Relaxed structures from a DFT study of the bcc Mo(110) / B20 PdAl(001) junction

They can include metastable forms and reference structures, such as a clean host or a free molecule. Learned potentials proposed many of the starting structures, and made any amorphous part.

The stack (Al48Mo100Pd48), relaxed in r2SCAN under constraints:
196
Lattice="10.8971 0 0 -4.4498 12.9592 0 0 0 33" pbc="T T F"
Mo 0.917 1.296 6.5
Mo 3.641 1.296 6.5
Mo 6.366 1.296 6.5
Mo 9.09 1.296 6.5
Mo 0.027 3.888 6.5
Mo 2.751 3.888 6.5
Mo 5.476 3.888 6.5
Mo 8.2 3.888 6.5
Mo -0.863 6.48 6.5
Mo 1.862 6.48 6.5
Mo 4.586 6.48 6.5
Mo 7.31 6.48 6.5
Mo -1.753 9.071 6.5
Mo 0.972 9.071 6.5
Mo 3.696 9.071 6.5
Mo 6.42 9.071 6.5
Mo -2.643 11.663 6.5
Mo 0.082 11.663 6.5
Mo 2.806 11.663 6.5
Mo 5.53 11.663 6.5
Mo 0 0 8.724
Mo 2.724 0 8.724
Mo 5.449 0 8.724
Mo 8.173 0 8.724
Mo -0.89 2.592 8.724
Mo 1.834 2.592 8.724
Mo 4.559 2.592 8.724
Mo 7.283 2.592 8.724
Mo -1.78 5.184 8.724
Mo 0.944 5.184 8.724
Mo 3.669 5.184 8.724
Mo 6.393 5.184 8.724
Mo -2.67 7.776 8.724
Mo 0.054 7.776 8.724
Mo 2.779 7.776 8.724
Mo 5.503 7.776 8.724
Mo -3.56 10.367 8.724
Mo -0.836 10.367 8.724
Mo 1.889 10.367 8.724
Mo 4.613 10.367 8.724
Mo 0.022 3.88 10.94
Mo 2.749 3.885 10.946
Mo -0.868 6.482 10.923
Mo 1.874 6.474 10.944
Mo 7.296 6.48 10.934
Mo -1.749 9.072 10.93
Mo 0.991 9.074 10.941
Mo 6.413 9.075 10.946
Mo -2.64 11.671 10.947
Mo 0.919 1.294 10.963
Mo 3.644 1.299 10.961
Mo 6.363 1.295 10.965
Mo 9.083 1.295 10.968
Mo 5.475 3.883 10.968
Mo 8.19 3.881 10.96
Mo 4.585 6.476 10.958
Mo 3.696 9.079 10.958
Mo 0.094 11.668 10.96
Mo 2.812 11.668 10.972
Mo 5.529 11.669 10.956
Mo 0.909 5.185 13.121
Mo 9.076 5.187 13.119
Mo 0.066 7.772 13.108
Mo 8.221 7.782 13.124
Mo -3.531 10.359 13.132
Mo -0.8 10.358 13.131
Mo 0.007 0.012 13.193
Mo 2.746 0.008 13.2
Mo 1.809 2.592 13.187
Mo 4.528 2.6 13.193
Mo 7.269 2.608 13.223
Mo 9.99 2.583 13.199
Mo 3.677 5.188 13.188
Mo 6.378 5.175 13.203
Mo 2.794 7.769 13.183
Mo 5.499 7.786 13.173
Mo 1.908 10.384 13.224
Mo 4.632 10.373 13.197
Mo 1.003 12.946 13.217
Mo 3.743 12.948 13.209
Mo 6.364 1.296 15.231
Mo -0.098 3.961 15.249
Mo -1.712 9.022 15.245
Mo 2.66 3.967 15.287
Mo 1.823 6.445 15.343
Mo -0.861 6.552 15.275
Mo 7.325 6.557 15.278
Mo 0.941 8.959 15.282
Mo -2.538 11.649 15.254
Mo 5.626 11.619 15.27
Mo 3.54 1.281 15.396
Mo 8.14 3.863 15.447
Mo 4.528 6.403 15.367
Mo 3.796 9.149 15.388
Mo 6.483 9.082 15.426
Mo 0.93 1.273 15.504
Mo 9.139 1.335 15.472
Mo 2.856 11.623 15.549
Mo 0.169 11.681 15.526
Mo 5.408 3.858 15.564
Al -1.256 5.291 17.497
Al 5.383 7.636 17.522
Pd 2.701 7.805 17.475
Al 7.559 1.076 17.626
Pd 5.012 1.234 17.596
Al 3.327 3.117 17.635
Pd 0.744 3.382 17.608
Pd 6.997 5.457 17.591
Al 1.012 9.904 17.635
Pd -1.68 10.128 17.571
Al -3.579 11.984 17.578
Pd 4.752 12.131 17.664
Al 8.168 7.794 17.834
Pd -0.145 7.613 18.064
Al 10.377 1.337 18.244
Pd 4.212 5.41 18.242
Al 1.594 5.65 18.227
Al 3.739 9.994 18.269
Al -0.65 12.193 18.33
Pd 2.105 1.073 18.408
Pd 8.663 3.208 18.377
Al 5.999 3.409 18.377
Pd 6.393 9.772 18.375
Pd 1.996 11.945 18.495
Pd 8.789 5.913 19.8
Pd 2.31 3.739 19.929
Al -0.303 3.922 19.903
Al 6.158 6.089 19.897
Pd 4.403 8.036 19.856
Al 1.766 8.22 19.852
Pd 0.005 10.187 19.921
Al -2.604 10.39 19.941
Pd 6.523 12.357 19.937
Pd 6.643 1.553 19.986
Al 4.041 1.737 19.981
Al 3.925 12.557 20.033
Al -1.038 7.987 20.709
Al 1.198 1.527 20.792
Pd 9.47 1.758 20.829
Al 7.752 3.703 20.778
Pd 5.092 3.926 20.827
Al 3.357 5.855 20.757
Pd 0.702 6.082 20.788
Pd 7.232 8.203 20.801
Al 5.489 10.134 20.799
Pd 2.842 10.347 20.827
Pd -1.536 12.535 20.845
Al 1.098 12.299 20.856
Pd 4.885 1.316 22.337
Pd 0.514 3.482 22.303
Al -1.275 5.443 22.304
Pd 7.04 5.633 22.288
Al 5.253 7.59 22.321
Pd 2.654 7.784 22.281
Al 0.877 9.73 22.341
Pd -1.714 9.935 22.297
Pd 4.815 12.1 22.334
Al 7.498 1.115 22.374
Al 3.11 3.277 22.35
Al -3.494 11.901 22.354
Al 10.319 1.376 23.23
Al 5.945 3.536 23.23
Al 1.571 5.696 23.23
Al 8.094 7.856 23.23
Al 3.72 10.015 23.23
Al -0.654 12.175 23.23
Pd 2.063 1.125 23.266
Pd 8.586 3.285 23.266
Pd 4.212 5.445 23.266
Pd -0.162 7.605 23.266
Pd 6.361 9.764 23.266
Pd 1.987 11.924 23.266
Pd 6.617 1.566 24.704
Al 4.044 1.783 24.739
Pd 2.243 3.726 24.704
Al -0.33 3.943 24.739
Pd 8.766 5.885 24.704
Al 6.193 6.102 24.739
Pd 4.392 8.045 24.704
Al 1.819 8.262 24.739
Pd 0.018 10.205 24.704
Al -2.554 10.422 24.739
Pd 6.542 12.365 24.704
Al 3.969 12.582 24.739
Al 1.186 1.516 25.669
Pd 9.442 1.767 25.705
Al 7.71 3.676 25.669
Pd 5.068 3.927 25.705
Al 3.336 5.836 25.669
Pd 0.694 6.087 25.705
Al -1.038 7.996 25.669
Pd 7.217 8.247 25.705
Al 5.485 10.156 25.669
Pd 2.843 10.407 25.705
Al 1.111 12.316 25.669
Pd -1.531 12.567 25.705

The stack (Al48Mo100Pd48), relaxed in r2SCAN under constraints:
196
Lattice="10.8971 0 0 -4.4498 12.9592 0 0 0 33" pbc="T T F"
Mo 0.917 1.296 6.5
Mo 3.641 1.296 6.5
Mo 6.366 1.296 6.5
Mo 9.09 1.296 6.5
Mo 0.027 3.888 6.5
Mo 2.751 3.888 6.5
Mo 5.476 3.888 6.5
Mo 8.2 3.888 6.5
Mo -0.863 6.48 6.5
Mo 1.862 6.48 6.5
Mo 4.586 6.48 6.5
Mo 7.31 6.48 6.5
Mo -1.753 9.071 6.5
Mo 0.972 9.071 6.5
Mo 3.696 9.071 6.5
Mo 6.42 9.071 6.5
Mo -2.643 11.663 6.5
Mo 0.082 11.663 6.5
Mo 2.806 11.663 6.5
Mo 5.53 11.663 6.5
Mo 0 0 8.724
Mo 2.724 0 8.724
Mo 5.449 0 8.724
Mo 8.173 0 8.724
Mo -0.89 2.592 8.724
Mo 1.834 2.592 8.724
Mo 4.559 2.592 8.724
Mo 7.283 2.592 8.724
Mo -1.78 5.184 8.724
Mo 0.944 5.184 8.724
Mo 3.669 5.184 8.724
Mo 6.393 5.184 8.724
Mo -2.67 7.776 8.724
Mo 0.054 7.776 8.724
Mo 2.779 7.776 8.724
Mo 5.503 7.776 8.724
Mo -3.56 10.367 8.724
Mo -0.836 10.367 8.724
Mo 1.889 10.367 8.724
Mo 4.613 10.367 8.724
Mo 5.467 3.882 10.936
Mo 8.198 3.887 10.939
Mo 1.849 6.483 10.941
Mo 4.577 6.482 10.925
Mo 7.323 6.475 10.935
Mo 3.696 9.074 10.936
Mo 6.435 9.077 10.939
Mo 0.911 1.294 10.961
Mo 3.635 1.294 10.97
Mo 6.365 1.296 10.962
Mo 9.09 1.296 10.956
Mo 0.029 3.883 10.965
Mo 2.741 3.88 10.96
Mo -0.855 6.477 10.952
Mo -1.745 9.08 10.96
Mo 0.971 9.074 10.958
Mo -2.637 11.669 10.97
Mo 0.082 11.668 10.959
Mo 2.804 11.668 10.954
Mo 5.54 11.663 10.961
Mo 3.632 5.189 13.123
Mo 6.364 5.184 13.113
Mo 5.517 7.77 13.098
Mo 5.451 0.018 13.204
Mo 1.819 2.604 13.218
Mo 4.536 2.586 13.202
Mo 7.247 2.595 13.172
Mo 9.961 2.601 13.179
Mo -1.769 5.181 13.17
Mo 0.933 5.176 13.2
Mo -2.637 7.767 13.152
Mo 0.06 7.79 13.193
Mo 2.786 7.786 13.152
Mo -3.531 10.38 13.221
Mo -0.815 10.366 13.206
Mo 1.926 10.355 13.163
Mo 4.638 10.362 13.15
Mo 6.439 12.945 13.211
Mo -1.721 12.956 13.205
Mo 3.733 12.957 13.194
Mo 0.879 1.302 15.234
Mo 5.373 3.994 15.239
Mo 6.44 8.974 15.235
Mo 0.155 11.65 15.235
Mo 8.958 1.287 15.344
Mo 8.107 3.987 15.317
Mo -0.916 6.385 15.349
Mo 4.606 6.529 15.31
Mo 7.294 6.457 15.278
Mo 1.906 6.556 15.304
Mo 3.78 9.003 15.271
Mo 2.918 11.684 15.318
Mo 2.67 3.849 15.412
Mo -1.624 9.147 15.439
Mo 3.659 1.332 15.526
Mo 6.352 1.266 15.485
Mo -0.062 3.833 15.521
Mo 1.054 9.071 15.499
Mo -2.636 11.631 15.505
Mo 5.608 11.653 15.537
Al 3.962 5.206 17.479
Pd 1.316 5.363 17.539
Pd 7.956 7.72 17.478
Al 1.956 0.898 17.632
Pd 10.302 1.104 17.59
Al 8.538 2.938 17.622
Pd 5.923 3.174 17.605
Al -0.251 7.542 17.555
Al 6.133 9.749 17.633
Pd 3.473 9.984 17.623
Al 1.651 11.798 17.578
Pd -0.89 11.919 17.637
Al 6.812 5.483 18.048
Al 2.507 7.678 17.96
Pd -1.475 5.263 18.146
Pd 5.094 7.474 18.166
Al 4.699 1.147 18.288
Pd 2.992 3.083 18.345
Al -1.979 9.854 18.327
Al 4.609 12.046 18.294
Pd 7.344 0.893 18.386
Al 0.342 3.294 18.373
Pd 0.691 9.633 18.446
Pd -3.669 11.781 18.465
Pd 3.106 5.751 19.801
Pd 7.527 3.593 19.884
Al 4.912 3.781 19.89
Al 0.471 5.924 19.875
Pd -1.279 7.876 19.874
Al 6.996 8.068 19.861
Pd 5.213 10.041 19.931
Pd 0.989 1.411 19.973
Al 9.283 1.583 19.958
Al 2.603 10.243 19.992
Pd 0.853 12.203 19.951
Al -1.738 12.401 20.016
Al 8.571 5.694 20.73
Al 4.185 7.828 20.726
Al 6.431 1.38 20.775
Pd 3.798 1.613 20.823
Al 2.082 3.554 20.776
Pd -0.588 3.773 20.817
Pd 5.93 5.921 20.774
Pd 1.553 8.038 20.801
Al -0.199 9.98 20.832
Pd -2.843 10.205 20.836
Al 6.327 12.157 20.837
Pd 3.697 12.39 20.838
Pd 10.109 1.166 22.328
Al 8.326 3.126 22.331
Pd 5.737 3.328 22.29
Al 3.951 5.289 22.3
Pd 1.36 5.479 22.284
Al -0.423 7.429 22.324
Pd 7.876 7.627 22.279
Al 6.097 9.578 22.344
Pd 3.509 9.783 22.309
Pd -0.866 11.954 22.335
Al 1.822 0.964 22.367
Al 1.731 11.757 22.359
Al 4.642 1.224 23.226
Al 0.268 3.384 23.226
Al 6.791 5.544 23.226
Al 2.417 7.704 23.226
Al -1.957 9.863 23.226
Al 4.567 12.023 23.226
Pd 7.284 0.973 23.263
Pd 2.91 3.133 23.263
Pd -1.464 5.293 23.263
Pd 5.059 7.453 23.263
Pd 0.685 9.613 23.263
Pd -3.689 11.772 23.263
Pd 0.941 1.414 24.701
Al 9.265 1.631 24.735
Pd 7.464 3.574 24.701
Al 4.891 3.791 24.735
Pd 3.09 5.733 24.701
Al 0.517 5.95 24.735
Pd -1.284 7.893 24.701
Al 7.04 8.11 24.735
Pd 5.239 10.053 24.701
Al 2.666 10.27 24.735
Pd 0.865 12.213 24.701
Al -1.708 12.43 24.735
Al 6.407 1.364 25.665
Pd 3.766 1.615 25.701
Al 2.033 3.524 25.665
Pd -0.608 3.775 25.701
Al 8.556 5.684 25.665
Pd 5.915 5.935 25.701
Al 4.182 7.844 25.665
Pd 1.541 8.095 25.701
Al -0.192 10.004 25.665
Pd -2.833 10.255 25.701
Al 6.331 12.164 25.665
Pd 3.69 12.415 25.701

The stack (Al48Mo100Pd48), relaxed in r2SCAN under constraints:
196
Lattice="10.8971 0 0 -4.4498 12.9592 0 0 0 33" pbc="T T F"
Mo 0.917 1.296 6.5
Mo 3.641 1.296 6.5
Mo 6.366 1.296 6.5
Mo 9.09 1.296 6.5
Mo 0.027 3.888 6.5
Mo 2.751 3.888 6.5
Mo 5.476 3.888 6.5
Mo 8.2 3.888 6.5
Mo -0.863 6.48 6.5
Mo 1.862 6.48 6.5
Mo 4.586 6.48 6.5
Mo 7.31 6.48 6.5
Mo -1.753 9.071 6.5
Mo 0.972 9.071 6.5
Mo 3.696 9.071 6.5
Mo 6.42 9.071 6.5
Mo -2.643 11.663 6.5
Mo 0.082 11.663 6.5
Mo 2.806 11.663 6.5
Mo 5.53 11.663 6.5
Mo 0 0 8.724
Mo 2.724 0 8.724
Mo 5.449 0 8.724
Mo 8.173 0 8.724
Mo -0.89 2.592 8.724
Mo 1.834 2.592 8.724
Mo 4.559 2.592 8.724
Mo 7.283 2.592 8.724
Mo -1.78 5.184 8.724
Mo 0.944 5.184 8.724
Mo 3.669 5.184 8.724
Mo 6.393 5.184 8.724
Mo -2.67 7.776 8.724
Mo 0.054 7.776 8.724
Mo 2.779 7.776 8.724
Mo 5.503 7.776 8.724
Mo -3.56 10.367 8.724
Mo -0.836 10.367 8.724
Mo 1.889 10.367 8.724
Mo 4.613 10.367 8.724
Mo 0.908 1.299 10.939
Mo 3.648 1.295 10.929
Mo 6.385 1.297 10.943
Mo 2.757 3.895 10.944
Mo 0.967 9.064 10.943
Mo 3.692 9.067 10.948
Mo -2.657 11.662 10.933
Mo 0.077 11.665 10.924
Mo 2.816 11.657 10.949
Mo 9.088 1.302 10.955
Mo 0.026 3.893 10.954
Mo 5.488 3.895 10.96
Mo 8.206 3.891 10.972
Mo -0.87 6.479 10.966
Mo 1.864 6.476 10.962
Mo 4.59 6.484 10.964
Mo 7.31 6.48 10.965
Mo -1.762 9.066 10.961
Mo 6.417 9.068 10.97
Mo 5.526 11.659 10.96
Mo 2.712 0.004 13.114
Mo 1.859 2.584 13.121
Mo 4.598 2.581 13.128
Mo -0.878 10.37 13.125
Mo 1.847 10.369 13.128
Mo 1.011 12.956 13.12
Mo 10.888 0.007 13.161
Mo -0.872 2.599 13.191
Mo 7.298 2.609 13.218
Mo -1.752 5.169 13.208
Mo 0.953 5.189 13.185
Mo 3.693 5.193 13.205
Mo 6.401 5.172 13.218
Mo 0.039 7.765 13.196
Mo 2.755 7.77 13.191
Mo 5.482 7.781 13.195
Mo 8.213 7.794 13.222
Mo 4.616 10.374 13.197
Mo 7.321 10.359 13.207
Mo 3.73 12.952 13.194
Mo 3.671 1.262 15.244
Mo 2.838 3.851 15.233
Mo 7.323 6.48 15.231
Mo 6.327 1.187 15.303
Mo 0.13 3.824 15.296
Mo 0.832 9.119 15.265
Mo 3.609 9.125 15.255
Mo -2.643 11.75 15.269
Mo 0.073 11.751 15.265
Mo 0.974 1.311 15.39
Mo 9.175 1.373 15.362
Mo -0.801 6.515 15.432
Mo 4.506 6.464 15.427
Mo 2.755 11.618 15.39
Mo 5.465 11.597 15.38
Mo 5.576 3.929 15.509
Mo 1.891 6.467 15.511
Mo -1.798 9.053 15.468
Mo 8.27 3.851 15.558
Mo 6.37 9.063 15.573
Pd 8.183 0.086 17.484
Pd 3.856 2.424 17.547
Al -0.173 10.541 17.519
Al 6.406 12.884 17.507
Al 6.549 2.217 17.618
Al 1.939 4.335 17.583
Al 8.576 6.387 17.616
Pd 6.032 6.518 17.606
Al 4.383 8.431 17.636
Pd 1.818 8.699 17.604
Pd -2.82 10.715 17.618
Pd -0.647 4.506 17.669
Al 2.756 0.095 17.817
Pd 0.897 12.874 18.04
Al 9.271 2.318 18.198
Al 0.539 6.65 18.225
Pd 1.012 2.097 18.322
Al 4.832 4.511 18.325
Pd 5.287 10.696 18.303
Al 2.657 10.939 18.309
Pd 3.156 6.38 18.418
Pd -1.184 8.486 18.4
Al 7.042 8.685 18.379
Pd 7.494 4.274 18.491
Pd 9.912 0.375 19.844
Pd -1.044 11.205 19.811
Al 7.271 0.554 19.853
Pd 5.519 2.516 19.91
Al 2.908 2.72 19.913
Pd 1.131 4.689 19.93
Pd 3.368 9.024 19.949
Al 0.758 9.204 19.915
Al -3.67 11.39 19.909
Al -1.474 4.887 20.032
Pd 7.69 6.835 19.989
Al 5.089 7.028 19.991
Al 4.47 0.322 20.707
Pd 1.844 0.545 20.798
Al 0.102 2.468 20.775
Pd 8.355 2.676 20.817
Pd 3.968 4.86 20.844
Al 2.252 6.812 20.802
Pd -0.372 7.041 20.834
Al -2.092 8.988 20.784
Pd 6.152 9.215 20.832
Al 4.42 11.15 20.774
Pd 1.758 11.375 20.803
Al 6.603 4.624 20.856
Pd 8.163 0.119 22.284
Al 6.386 2.065 22.337
Pd 3.794 2.267 22.29
Pd -0.572 4.429 22.329
Pd 5.943 6.604 22.339
Pd 1.572 8.772 22.31
Al -0.218 10.733 22.311
Pd -2.798 10.926 22.29
Al 6.311 12.887 22.318
Al 2.013 4.229 22.351
Al 8.556 6.404 22.376
Al 4.172 8.566 22.359
Al 2.706 0.187 23.231
Al 9.229 2.347 23.231
Al 4.855 4.507 23.231
Al 0.481 6.667 23.231
Al 7.004 8.827 23.231
Al 2.63 10.987 23.231
Pd 0.973 2.096 23.267
Pd 7.496 4.256 23.267
Pd 3.122 6.416 23.267
Pd -1.252 8.576 23.267
Pd 5.271 10.736 23.267
Pd 0.897 12.896 23.267
Pd 9.901 0.377 24.705
Al 7.328 0.594 24.74
Pd 5.527 2.537 24.705
Al 2.954 2.754 24.74
Pd 1.153 4.697 24.705
Al -1.42 4.914 24.74
Pd 7.676 6.857 24.705
Al 5.104 7.074 24.74
Pd 3.302 9.016 24.705
Al 0.73 9.233 24.74
Pd -1.072 11.176 24.705
Al -3.644 11.393 24.74
Al 4.471 0.328 25.67
Pd 1.829 0.579 25.706
Al 0.097 2.488 25.67
Pd 8.352 2.738 25.706
Al 6.62 4.647 25.67
Pd 3.978 4.898 25.706
Al 2.246 6.807 25.67
Pd -0.396 7.058 25.706
Al -2.128 8.967 25.67
Pd 6.127 9.218 25.706
Al 4.395 11.127 25.67
Pd 1.754 11.378 25.706

The stack (Al47Mo100Pd47), relaxed in r2SCAN under constraints:
194
Lattice="10.8971 0 0 -4.4498 12.9592 0 0 0 33" pbc="T T F"
Mo 0.917 1.296 6.5
Mo 3.641 1.296 6.5
Mo 6.366 1.296 6.5
Mo 9.09 1.296 6.5
Mo 0.027 3.888 6.5
Mo 2.751 3.888 6.5
Mo 5.476 3.888 6.5
Mo 8.2 3.888 6.5
Mo -0.863 6.48 6.5
Mo 1.862 6.48 6.5
Mo 4.586 6.48 6.5
Mo 7.31 6.48 6.5
Mo -1.753 9.071 6.5
Mo 0.972 9.071 6.5
Mo 3.696 9.071 6.5
Mo 6.42 9.071 6.5
Mo -2.643 11.663 6.5
Mo 0.082 11.663 6.5
Mo 2.806 11.663 6.5
Mo 5.53 11.663 6.5
Mo 0 0 8.724
Mo 2.724 0 8.724
Mo 5.449 0 8.724
Mo 8.173 0 8.724
Mo -0.89 2.592 8.724
Mo 1.834 2.592 8.724
Mo 4.559 2.592 8.724
Mo 7.283 2.592 8.724
Mo -1.78 5.184 8.724
Mo 0.944 5.184 8.724
Mo 3.669 5.184 8.724
Mo 6.393 5.184 8.724
Mo -2.67 7.776 8.724
Mo 0.054 7.776 8.724
Mo 2.779 7.776 8.724
Mo 5.503 7.776 8.724
Mo -3.56 10.367 8.724
Mo -0.836 10.367 8.724
Mo 1.889 10.367 8.724
Mo 4.613 10.367 8.724
Mo -1.753 9.071 10.947
Mo 0.972 9.066 10.95
Mo 3.7 9.067 10.939
Mo 6.429 9.066 10.941
Mo 0.079 11.668 10.948
Mo 2.798 11.668 10.936
Mo 5.525 11.668 10.935
Mo 0.909 1.31 10.958
Mo 3.629 1.312 10.953
Mo 6.35 1.313 10.954
Mo 9.079 1.312 10.952
Mo 0.027 3.892 10.966
Mo 2.751 3.887 10.969
Mo 5.475 3.888 10.963
Mo 8.199 3.891 10.964
Mo -0.856 6.47 10.959
Mo 1.865 6.47 10.953
Mo 4.599 6.463 10.956
Mo 7.327 6.463 10.959
Mo -2.644 11.671 10.951
Mo 5.403 0.014 13.137
Mo 8.131 0.01 13.136
Mo 5.541 7.762 13.141
Mo 4.601 10.363 13.141
Mo 1.817 2.61 13.196
Mo 4.544 2.615 13.211
Mo 7.243 2.619 13.204
Mo 9.972 2.614 13.212
Mo 6.424 5.15 13.235
Mo -1.757 5.172 13.23
Mo 0.964 5.18 13.2
Mo 3.698 5.161 13.187
Mo -2.638 7.763 13.172
Mo 0.066 7.784 13.162
Mo 2.812 7.785 13.157
Mo -0.836 10.377 13.181
Mo 1.888 10.361 13.161
Mo 7.324 10.377 13.16
Mo -1.738 12.955 13.171
Mo 6.413 12.953 13.161
Mo 1.972 6.56 15.219
Mo 2.763 11.723 15.238
Mo 0.808 1.182 15.255
Mo 3.607 1.323 15.329
Mo 8.938 1.275 15.298
Mo 4.724 6.529 15.334
Mo 3.735 9.039 15.346
Mo 6.376 9.032 15.253
Mo -1.738 9.147 15.326
Mo 0.064 11.609 15.331
Mo 6.305 1.324 15.372
Mo -0.843 6.451 15.369
Mo 7.431 6.479 15.384
Mo 1.017 9.087 15.434
Mo -2.687 11.631 15.43
Mo 5.493 11.723 15.372
Mo 0.057 3.891 15.461
Mo 2.732 3.86 15.5
Mo 5.512 3.932 15.536
Mo 8.212 3.877 15.598
Al 3.567 5.815 17.45
Al 1.771 1.837 17.527
Pd 10.053 1.982 17.456
Pd 0.958 6.015 17.533
Al -0.608 8.057 17.539
Al 5.933 10.267 17.54
Pd 3.292 10.527 17.54
Al 1.491 12.627 17.486
Pd 7.638 8.23 17.555
Pd -1.105 12.749 17.556
Al 4.585 2.212 17.805
Al 6.389 5.857 17.795
Pd 7.141 1.956 17.942
Al 4.309 12.803 17.902
Pd -1.874 5.816 18.007
Al 2.188 8.298 17.951
Al -2.189 10.524 18.026
Pd 4.804 8.029 18.059
Pd 0.426 10.345 18.13
Pd -3.95 12.529 18.075
Al -0.132 4.062 18.358
Pd 2.639 3.862 18.456
Al 8.917 2.372 19.729
Pd 7.163 4.314 19.674
Pd 5.028 0.029 19.761
Al 2.381 0.192 19.826
Pd 0.676 2.143 19.839
Al 4.631 4.496 19.777
Pd 2.771 6.48 19.759
Al 0.117 6.66 19.821
Pd -1.57 8.661 19.791
Al 6.675 8.826 19.798
Pd 4.949 10.828 19.769
Al 2.305 11.012 19.798
Al 6.149 2.133 20.544
Al 8.223 6.433 20.519
Pd 7.847 0.207 20.617
Pd 5.622 6.644 20.62
Al 3.883 8.593 20.557
Pd 1.245 8.821 20.632
Al -0.476 10.774 20.607
Pd -3.129 10.985 20.642
Al 6.026 12.921 20.606
Pd 3.518 2.318 20.672
Al 1.732 4.272 20.74
Pd -0.95 4.515 20.713
Pd 9.792 1.91 22.135
Pd 5.439 4.069 22.146
Pd 7.578 8.375 22.137
Pd 3.209 10.54 22.135
Al 1.525 1.703 22.211
Al 7.998 3.868 22.174
Al 3.663 6.042 22.178
Pd 1.051 6.245 22.164
Al -0.719 8.193 22.19
Al 5.804 10.35 22.178
Al 1.444 12.521 22.174
Pd -1.161 12.703 22.158
Pd 6.982 1.727 23.103
Al 4.341 1.978 23.067
Pd 2.608 3.887 23.103
Al -0.033 4.138 23.067
Pd -1.766 6.047 23.103
Al 6.49 6.298 23.067
Pd 4.757 8.207 23.103
Al 2.116 8.458 23.067
Pd 0.383 10.367 23.103
Al -2.258 10.617 23.067
Pd -3.991 12.526 23.103
Al 4.265 12.777 23.067
Pd 5.013 0.008 24.541
Pd 0.639 2.168 24.541
Pd 7.163 4.328 24.541
Pd 2.789 6.487 24.541
Pd -1.585 8.647 24.541
Pd 4.938 10.807 24.541
Al 2.441 0.225 24.576
Al 8.964 2.385 24.576
Al 4.59 4.545 24.576
Al 0.216 6.704 24.576
Al 6.739 8.864 24.576
Al 2.365 11.024 24.576
Pd 7.838 0.209 25.542
Al 6.106 2.118 25.506
Pd 3.465 2.369 25.542
Al 1.732 4.278 25.506
Pd -0.909 4.529 25.542
Al 8.255 6.438 25.506
Pd 5.614 6.689 25.542
Al 3.881 8.598 25.506
Pd 1.24 8.849 25.542
Al -0.493 10.758 25.506
Pd -3.134 11.009 25.542
Al 6.03 12.918 25.506
